Relaxed crystal structures

Ru2Si3 (Pbcn), relaxed in r2SCAN:
{"group": "Pbcn", "cell": {"a": 11.084, "b": 8.946, "c": 5.536}, "sites": [["Ru", "4c", 0, 0.0399, 0.25], ["Ru", "4c", 0, 0.5761, 0.25], ["Ru", "8d", 0.2456, 0.1877, 0.2372], ["Si", "8d", 0.0739, 0.2062, 0.9428], ["Si", "8d", 0.1328, 0.3972, 0.3964], ["Si", "8d", 0.1792, 0.0631, 0.5869]]}

Ru16N (P-3m1), no spin, relaxed in r2SCAN:
{"group": "P-3m1", "cell": {"a": 5.474, "c": 8.619}, "sites": [["N", "1a", 0, 0, 0], ["Ru", "6i", 0.1793, 0.8207, 0.1301], ["Ru", "2d", "1/3", "2/3", 0.8681], ["Ru", "6i", 0.1667, 0.8333, 0.622], ["Ru", "2d", "1/3", "2/3", 0.3809]]}

Ru16C (P-3m1), no spin, relaxed in r2SCAN:
{"group": "P-3m1", "cell": {"a": 5.471, "c": 8.632}, "sites": [["C", "1a", 0, 0, 0], ["Ru", "6i", 0.1769, 0.8231, 0.1301], ["Ru", "2d", "1/3", "2/3", 0.8678], ["Ru", "6i", 0.1662, 0.8338, 0.622], ["Ru", "2d", "1/3", "2/3", 0.3828]]}

Ru2Si3 (Pbcn), relaxed in r2SCANh:
{"group": "Pbcn", "cell": {"a": 11.041, "b": 8.912, "c": 5.518}, "sites": [["Ru", "4c", 0, 0.04, 0.25], ["Ru", "4c", 0, 0.5762, 0.25], ["Ru", "8d", 0.2456, 0.1878, 0.2369], ["Si", "8d", 0.074, 0.2063, 0.9429], ["Si", "8d", 0.1324, 0.3966, 0.3963], ["Si", "8d", 0.179, 0.0631, 0.5864]]}
